Relaxed structures: amorphous Si80Ca20 oxynitride with 39% N

A learned potential made each cell by melting and quenching, and DFT then relaxed it at 0 K.

A cell of the glass, with its volume free (Ca8N24O38Si33), relaxed in r2SCAN+rVV10:
103
Lattice="10.9699 0 0 0 10.9699 0 0 0 10.9699" pbc="T T T"
N 6.18 9.223 0.165
Si 4.8 8.195 0.27
N 4.611 4.388 0.387
N 5.827 6.829 0.726
Ca 6.079 0.517 0.827
Si 2.956 4.726 0.778
O 8.586 7.611 0.928
N 10.512 4.058 1.113
Si 7.018 8.048 1.13
N 3.44 8.813 1.22
Si 8.833 3.51 1.32
Si 5.87 5.246 1.323
O 3.1 6.222 1.287
N 3.16 0.739 1.466
N 7.471 4.526 1.657
N 2.376 3.615 1.924
Si 2.65 7.53 2.111
Si 3.507 10.169 2.263
Si 0.671 3.646 2.365
O 1.126 7.494 2.44
Si 2.498 1.99 2.494
O 8.898 2.471 2.604
Ca 10.119 6.663 2.612
N 7.489 10.959 2.566
O 6.887 8.315 2.727
O 0.844 2.031 2.818
O 5.498 5.113 2.941
O 4.993 10.212 2.922
N 6.328 2.478 3.222
Si 6.835 4.168 3.342
Si 7.77 1.407 3.379
O 3.69 7.569 3.392
Si 6.599 9.802 3.375
O 2.269 10.21 3.352
O 0.218 4.571 3.604
N 3.331 1.64 3.963
Si 5.064 2.021 4.357
Si 2.493 0.256 4.624
N 7.929 4.512 4.564
Ca 9.884 2.991 4.744
O 3.304 5.359 4.674
Si 4.111 6.782 4.697
O 10.458 7.182 4.747
N 8.437 1.208 4.933
N 6.99 9.488 5.045
O 5.682 0.801 5.131
O 5.618 7.027 5.167
Si 3.407 3.873 5.329
N 4.923 3.364 5.374
Ca 1.042 5.834 5.402
N 1.083 0.736 5.549
O 3.481 10.235 5.519
Si 8.187 10.686 5.721
N 9.658 9.71 5.827
N 1.914 3.563 5.929
O 3.132 7.422 5.872
Si 9.704 7.935 5.939
Si 6.76 7.991 5.907
O 1.234 9.108 5.871
Si 8.037 5.329 6.04
N 8.199 7.082 6.018
Si 2.774 8.943 6.232
Si 0.221 10.347 6.284
Si 1.329 2.149 6.591
Ca 6.766 2.467 6.6
O 9.534 4.653 6.687
Ca 5.381 10.461 6.842
O 10.75 2.465 7.096
O 6.926 4.89 7.107
O 7.609 0.018 7.206
O 10.59 7.71 7.338
O 6.239 8.329 7.417
O 5.021 1.46 7.662
O 3.371 9.148 7.703
N 2.235 1.555 7.901
Si 9.846 3.58 7.898
N 0.369 10.376 8.036
O 8.506 2.747 8.328
Si 3.784 2.104 8.375
O 4.098 3.754 8.62
Ca 6.163 6.293 8.631
Si 10.945 8.703 8.633
Si 1.447 0.385 8.928
O 1.443 8.094 9.127
Ca 7.672 9.724 9.084
O 10.609 4.165 9.181
Si 2.868 8.847 9.232
O 8.053 6.587 9.544
Si 7.711 2.315 9.706
N 9.731 8.761 9.732
O 6.429 3.334 9.778
O 4.05 7.87 9.804
N 2.678 10.422 9.797
O 7.237 0.822 9.888
N 4.031 1.838 10.128
Si 4.834 3.357 10.066
O 1.266 1.307 10.325
Si 9.221 7.294 10.351
O 1.764 4.748 10.607
Si 0.126 4.796 10.607
O 10.493 6.294 10.725
Si 2.818 0.844 10.791
O 8.678 2.703 10.917

A cell of the glass, with its volume free (Ca8N24O36Si32), relaxed in r2SCAN+rVV10:
100
Lattice="10.866 0 0 0 10.866 0 0 0 10.866" pbc="T T T"
Ca 4.186 10.802 0.02
O 3.962 3.575 0.065
O 0.686 9.331 0.094
O 8.29 1.346 0.167
Si 3.275 5.027 0.212
Ca 7.615 4.823 0.26
O 4.333 6.259 0.293
N 6.709 7.494 0.336
Si 6.863 1.711 0.906
Si 5.25 7.38 1.028
O 9.597 7.413 0.984
O 0.149 0.932 1.12
Si 0.094 8.412 1.289
O 4.283 8.776 1.275
N 2.323 4.754 1.535
O 6.326 0.29 1.597
N 6.815 3.075 1.824
O 1.219 7.346 1.812
O 7.925 5.791 2.225
O 3.935 0.777 2.375
N 10.621 5.18 2.432
Si 1.307 5.796 2.419
Si 9.402 6.275 2.38
N 10.246 9.417 2.435
Si 10.818 0.192 2.577
O 5.149 7.139 2.717
Si 5.433 0.395 2.965
Si 2.915 3.963 3.008
Si 4.24 8.542 2.96
N 1.548 10.666 2.98
O 4.521 3.95 3.135
N 2.105 2.576 3.411
Si 6.083 3.331 3.352
Si 2.649 1.019 3.465
N 9.857 1.08 3.575
O 9.376 7.278 3.728
N 5.227 9.73 3.75
O 2.219 5.363 3.818
Ca 10.625 3.257 3.88
N 5.867 1.644 4.012
Ca 7.03 6.827 3.997
N 2.936 8.29 3.95
Si 9.916 8.801 3.999
Si 1.882 9.585 4.291
N 6.74 4.362 4.523
O 8.684 9.665 4.625
Si 9.206 0.371 4.919
N 2.934 0.036 4.979
N 0.402 9.018 5.056
Si 4.386 10.054 5.26
Ca 3.504 6.474 5.523
Si 6.353 1.322 5.614
N 8.015 1.276 5.735
O 0.412 3.708 5.807
Si 6.405 4.93 6.037
O 6.21 6.56 6.017
N 5.552 10.814 6.245
N 10.217 0.289 6.399
O 2.928 2.972 6.432
O 4.117 8.806 6.405
O 5.73 2.51 6.524
Si 0.044 9.581 6.727
O 4.823 4.762 6.775
Si 1.485 3.764 6.919
Si 4.402 3.218 7.054
Si 8.976 1.235 7.158
O 2.003 5.355 7.177
O 7.42 4.621 7.317
O 9.763 5.576 7.412
O 9.3 2.764 7.539
N 9.652 8.599 7.527
N 1.526 9.643 7.528
Si 5.461 9.786 7.609
Si 3.009 9.016 7.822
Ca 2.263 1.015 7.926
Si 8.898 4.282 7.984
N 6.712 8.819 8
O 3.075 7.401 8.231
O 1.198 3.044 8.334
Si 9.818 6.999 8.271
Si 8.255 9.363 8.33
N 8.226 0.296 8.355
Si 1.927 6.271 8.534
Ca 6.307 6.548 8.505
O 4.244 2.668 8.574
N 4.12 10.018 8.632
O 0.507 6.936 8.846
N 8.549 6.884 9.367
O 9.132 4.131 9.59
O 6.048 4.399 9.605
O 10.447 0.621 9.667
O 2.338 5.353 9.79
Si 8.827 0.266 9.945
Si 5.114 3.158 9.882
N 8.578 9.471 10.141
O 2.141 0.652 10.23
Ca 0.126 3.088 10.222
O 5.781 1.772 10.471
Si 0.744 0.088 10.706
Si 8.224 7.893 10.657

A cell of the glass, with its volume free (Ca8N24O38Si33), relaxed in r2SCAN+rVV10:
103
Lattice="10.946 0 0 0 10.946 0 0 0 10.946" pbc="T T T"
O 7.503 1.295 0.094
N 8.137 4.408 0.127
O 2.696 6.858 0.074
Si 5.811 9.408 0.066
O 0.629 2.656 0.612
N 5.691 3.397 0.583
N 3.247 1.982 0.771
N 5.101 10.85 0.883
O 0.969 0.074 1.01
N 3.11 4.709 1.017
O 3.038 9.157 1.115
O 6.336 6.034 1.152
Si 1.678 1.525 1.337
Si 4.113 3.385 1.346
Si 6.907 4.492 1.265
Si 10.343 10.76 1.415
Ca 9.517 3.373 1.58
Si 2.98 6.319 1.61
N 5.847 8.732 1.666
Si 4.351 9.669 1.953
Si 5.801 7.12 2.177
N 9.574 9.6 2.308
O 10.024 1.216 2.376
O 10.15 5.232 2.419
O 4.223 6.909 2.434
N 1.649 6.652 2.545
Ca 7.371 10.84 2.483
N 7.484 4.056 2.775
O 4.348 3.372 2.937
N 1.844 1.257 3.081
Si 0.61 5.427 3.096
O 1.415 4.018 3.258
O 6.573 6.988 3.604
N 3.865 9.957 3.568
N 1.022 9.255 3.776
Si 10.19 9.408 3.847
Si 2.192 10.581 3.811
Si 9.89 1.335 4.041
Ca 8.805 6.256 4.032
Si 1.377 7.572 3.953
O 8.314 1.772 4.096
Si 1.661 2.657 4.125
Si 7.464 3.249 4.242
O 6.601 9.99 4.266
O 0.248 6.401 4.439
Si 4.615 3.758 4.52
O 10.021 10.831 4.748
N 0.026 2.435 4.79
O 9.473 8.355 4.804
Si 5.171 9.635 4.78
N 4.652 5.377 4.883
N 6.014 2.895 5.027
Si 5.795 6.523 5.011
O 2.503 7.398 5.049
O 2.993 3.018 5.074
O 8.769 4.07 5.097
O 2.243 0.163 5.355
N 5.058 8.058 5.605
Si 10.064 3.434 5.908
O 7.194 6.215 5.889
O 4.824 10.654 6.085
Si 3.491 7.671 6.239
Si 3.24 10.682 6.535
O 0.172 4.383 6.635
Ca 9.384 9.481 6.83
O 9.318 2.378 6.918
N 2.942 9.09 7.095
Ca 5.626 2.125 7.169
Ca 2.243 3.509 7.264
O 3.431 6.462 7.326
O 4.488 3.956 7.391
O 0.246 8.154 7.433
Si 7.486 6.461 7.515
O 3.2 0.971 7.582
O 7.818 8.047 7.631
Ca 5.786 8.857 7.945
Si 4.533 5.426 8.011
Si 1.454 8.995 8.02
Ca 10.845 6.052 8.114
O 5.918 6.289 8.098
O 1.003 10.569 8.088
N 8.592 5.486 8.302
Si 8.789 2.05 8.391
N 8.498 0.415 8.533
Si 2.027 0.701 8.806
N 1.348 2.158 8.947
N 7.348 2.96 8.899
O 9.816 3.127 9.423
Si 8.332 4.332 9.462
O 3.926 5.18 9.476
O 1.864 8.524 9.51
O 5.203 1.538 9.705
N 1.163 4.783 9.723
Si 0.595 3.207 9.94
N 4.731 8.764 9.925
N 2.962 10.854 9.986
Si 8.235 0.071 10.141
Si 6.472 2.428 10.352
Si 2.619 5.305 10.408
Si 3.124 9.118 10.376
O 7.273 9.704 10.353
Si 4.123 0.857 10.787
O 9.632 10.884 10.92

A cell of the glass, with its volume free (Ca8N24O38Si33), relaxed in r2SCAN+rVV10:
103
Lattice="10.9277 0 0 0 10.9277 0 0 0 10.9277" pbc="T T T"
N 9.172 4.233 0.061
O 10 1.627 0.358
Si 8.671 2.687 0.359
O 2.506 5.064 0.396
N 6.099 8.14 0.523
N 3.112 0.366 0.678
O 5.079 2.541 0.876
O 8.688 7.235 0.921
O 6.064 0.061 1.149
Ca 1.214 2.175 1.126
Si 1.155 5.664 1.12
Si 6.507 1.712 1.336
Si 6.64 9.514 1.448
Si 1.193 8.552 1.606
O 8.246 9.72 1.555
O 10.645 9.123 1.804
O 7.903 2.603 1.861
O 0.43 4.436 1.969
O 6.262 5.823 1.959
Si 9.17 8.463 1.955
Ca 4.355 4.505 2.077
N 1.396 6.954 2.119
Si 5.569 7.291 2.073
Ca 8.275 4.972 2.19
O 2.318 9.111 2.719
Ca 3.877 0.156 2.849
O 2.736 2.39 2.775
N 4.106 6.847 2.779
O 5.796 1.606 2.909
N 6.185 8.712 2.883
Si 2.666 7.492 3.199
O 9.087 7.879 3.438
Si 0.239 4.576 3.678
O 10.269 5.871 3.905
O 10.227 3.282 4.127
N 1.948 4.667 4.115
Si 2.827 3.118 4.251
O 7.834 5.438 4.343
Si 5.783 2.409 4.355
N 4.536 3.546 4.441
O 7.704 10.354 4.379
N 7.492 2.653 4.53
Si 6.734 8.987 4.467
Si 8.804 6.707 4.614
O 2.112 7.315 4.747
Si 7.56 0.91 5.053
Si 9.006 2.937 5.241
O 7.494 7.733 5.204
O 3.405 10.922 5.301
N 5.857 1.017 5.411
N 1.85 2.315 5.373
Ca 5.816 5.605 5.438
Si 2.159 5.777 5.417
N 5.396 9.068 5.436
N 9.006 1.304 5.943
Si 4.958 10.579 5.855
Si 2.317 0.94 6.107
O 9.469 6.669 6.185
O 0.929 5.577 6.4
O 3.498 5.824 6.357
O 9.364 3.971 6.477
Ca 0.495 7.811 6.71
O 1.142 10.76 6.806
Si 8.893 5.431 7.157
Ca 0.777 3.526 7.261
N 7.277 5.637 7.371
Si 8.693 0.731 7.542
Ca 6.524 8.264 7.455
O 5.142 10.5 7.483
N 8.66 9.968 7.631
N 2.907 1.318 7.683
O 7.291 1.513 7.978
Si 3.422 6.137 8.069
Si 1.778 0.144 8.306
N 5.006 6.443 8.439
Si 4.151 0.363 8.452
O 9.831 5.458 8.516
N 2.084 7.128 8.489
O 9.82 1.409 8.581
O 3.021 4.589 8.607
Si 6.284 5.368 8.718
O 6.057 3.73 8.938
O 10.641 8.291 8.906
Si 9.188 9.183 8.99
N 3.047 10.105 9.016
Si 6.463 2.166 9.219
N 5 1.273 9.545
O 8.008 8.141 9.455
N 0.682 3.767 9.701
Si 1.067 7.636 9.667
N 0.969 0.335 9.794
Si 2.281 4.095 9.935
Si 10.3 4.778 9.921
Si 10.255 0.674 9.975
O 7.019 5.851 10.143
O 9.468 10.217 10.215
O 2.908 2.737 10.545
Si 2.306 10.282 10.524
N 7.341 1.894 10.63
O 0.288 6.27 10.686
Si 7.397 7.289 10.732
Si 4.051 1.633 10.904
N 1.641 8.735 10.918

A cell of the glass, with its volume free (Ca9N24O37Si32), relaxed in r2SCAN+rVV10:
102
Lattice="11.0327 0 0 0 11.0327 0 0 0 11.0327" pbc="T T T"
N 0.423 7.136 0.034
O 6.293 10.452 0.059
Si 3.681 8.996 0.31
Si 4.932 6.326 0.367
O 10.655 3.147 0.557
O 7.635 8.356 0.811
Ca 4.398 2.911 1.041
O 9.484 5.682 1.142
N 4.422 7.727 1.113
Si 0.787 8.494 1.173
Si 7.237 9.871 1.223
O 3.854 10.392 1.158
O 4.843 5.055 1.369
O 8.457 10.957 1.388
N 10.65 9.598 1.49
O 6.51 2.858 1.878
Ca 7.153 4.946 1.857
Si 10.714 2.761 2.082
Si 9.746 10.641 2.393
N 10.611 1.121 2.532
O 1.501 7.943 2.543
O 1.259 2.868 2.693
O 6.577 9.845 2.674
Si 3.832 10.866 2.733
Si 9.804 5.373 2.764
N 4.68 1.303 2.947
O 9.619 3.666 2.878
O 2.251 0.286 2.964
Si 6.273 1.752 2.975
Si 1.112 1.308 3.307
N 0.297 5.602 3.284
O 8.449 5.885 3.427
Ca 3.782 7.38 3.581
Si 0.764 7.111 3.81
N 4.219 9.751 3.927
Si 5.825 9.264 4.019
N 9.153 10.282 4.027
N 7.406 1.466 4.1
O 6.043 7.706 4.274
O 10.456 7.911 4.342
Ca 2.107 4.593 4.48
Si 7.843 0.058 4.865
O 0.864 1.585 4.897
O 1.92 6.919 4.871
Si 10.216 9.35 4.991
Ca 9.253 2.679 5.051
O 4.067 5.581 5.054
O 0.618 10.094 5.131
O 6.566 10.135 5.236
Ca 7.706 6.553 5.346
Ca 4.435 0.794 5.506
O 3.143 2.824 5.618
O 7.811 4.143 5.632
Si 1.034 0.364 6.023
O 8.41 0.577 6.334
O 2.511 0.128 6.567
Si 4.42 5.768 6.586
N 9.621 9.251 6.611
O 6.009 5.425 6.774
Si 6.923 4.077 6.944
O 10.134 3.702 7.09
N 10.854 0.802 7.165
O 6.105 2.65 7.176
Si 2.94 3.129 7.159
N 9.607 6.483 7.212
O 4.398 7.265 7.326
Si 9.417 10.835 7.405
N 3.592 4.659 7.641
Si 10.025 7.987 7.657
Si 10.835 2.392 7.934
N 1.426 2.916 8.012
Si 9.5 4.996 8.014
N 3.709 2.076 8.331
N 7.844 4.521 8.33
Si 5.418 2.007 8.566
N 5.622 0.336 8.713
O 2.286 7.551 8.703
Ca 3.061 10.768 8.685
O 0.052 8.531 8.756
Si 3.915 7.494 8.862
O 9.063 10.51 8.899
N 9.946 2.155 9.308
Si 4.057 4.521 9.303
O 6.897 8.63 9.301
Si 2.309 2.381 9.382
N 5.551 3.561 9.641
N 10.205 4.941 9.617
Si 5.907 9.955 9.577
N 4.361 9.019 9.654
Si 7.029 4.511 9.843
Si 1.211 7.975 9.817
N 4.172 6.112 9.86
O 9.006 7.223 9.982
O 1.809 1.083 10.141
Si 9.684 3.434 10.301
O 2.933 3.659 10.257
Ca 10.518 0.142 10.435
Si 7.492 7.577 10.417
N 6.665 6.073 10.7
O 8.11 3.716 10.829
Si 10.079 6.225 10.752
N 1.958 9.035 10.963

A cell of the glass, with its volume free (Ca8N24O38Si33), relaxed in r2SCAN+rVV10:
103
Lattice="10.7747 0 0 0 10.7747 0 0 0 10.7747" pbc="T T T"
Si 2.869 6.167 0.141
N 10.59 3.141 0.312
N 5.645 3.495 0.337
Si 7.524 0.154 0.35
O 2.207 4.658 0.455
Si 9.177 6.021 0.525
N 8.086 1.666 0.626
N 8.288 4.553 0.576
O 1.419 0.123 0.658
N 3.805 1.494 0.721
Si 0.619 9.475 0.844
Si 8.957 2.978 1.029
Si 0.733 4.358 1.141
O 10.598 5.699 1.243
O 8.596 7.397 1.231
N 3.754 6.818 1.377
N 4.148 9.533 1.392
O 9.952 9.785 1.531
Ca 6.074 7.632 1.599
N 7.372 9.807 1.756
N 1.443 8.5 1.936
Si 4.141 0.397 2.016
Si 3.098 8.221 2.045
Si 8.761 8.843 2.013
Ca 4.903 4.497 2.413
O 9.235 3.074 2.719
O 5.524 0.733 2.796
O 0.933 4.098 2.781
O 2.899 0.418 3.001
O 6.289 6.197 3.155
Si 6.704 10.429 3.25
O 0.618 1.752 3.359
Si 10.608 3.141 3.59
O 8.8 8.406 3.586
O 0.552 10.047 3.678
Si 1.512 0.529 3.783
Si 1.171 8.526 3.841
O 0.252 7.142 3.95
N 2.97 8.209 3.856
O 3.583 5.434 3.966
O 8.75 5.708 3.979
O 6.035 9.219 4.086
O 7.786 0.299 4.248
N 6.479 3.862 4.321
Si 7.137 5.419 4.252
Si 9.462 7.126 4.405
Si 3.448 6.81 4.714
Ca 8.145 2.304 4.859
N 3.966 2.595 4.974
Ca 2.01 4.35 4.964
N 10.383 3.444 5.25
O 2.109 0.571 5.284
Si 5.378 3.303 5.47
Ca 4.398 9.548 5.457
O 4.75 7.12 5.664
O 7.038 5.984 5.845
N 0.908 8.944 5.808
O 2.294 6.584 5.897
O 9.157 7.454 5.935
Ca 7.855 9.389 5.872
Si 2.991 1.743 6.028
O 10.473 0.969 6.265
N 6.337 2.267 6.594
Si 0.229 2.548 6.601
Si 5.614 6.09 6.616
N 1.895 2.815 6.731
Si 0.257 10.243 6.731
Si 1.606 7.777 6.841
N 5.077 4.478 6.902
N 3.846 0.58 7.069
O 6.228 10.333 7.195
Si 5.515 0.964 7.47
Ca 9.305 5.868 7.479
O 2.996 8.679 7.475
O 9.696 9.779 7.666
Si 6.053 3.385 7.916
N 0.618 6.983 7.902
O 1.352 10.618 7.902
O 5.817 6.906 7.975
Si 2.902 10.244 7.987
O 10.42 3.054 8.116
Ca 3.023 3.84 8.612
N 5.21 2.15 8.808
O 7.136 4.191 8.817
Si 9.744 10.125 9.299
O 10.173 0.887 9.513
O 3.832 5.985 9.543
Si 5.297 6.839 9.514
Si 0.334 7.397 9.477
N 1.845 2.145 9.564
Si 0.169 2.313 9.575
O 3.34 10.415 9.618
O 9.69 6.491 9.777
O 5.073 8.426 9.879
N 0.096 9.012 10.014
O 8.277 9.984 9.975
O 1.602 6.986 10.387
Si 6.794 4.569 10.502
N 6.382 6.189 10.55
N 5.877 0.28 10.573
Si 2.438 1.044 10.6
Si 5.274 1.966 10.558
Si 4.698 9.821 10.556
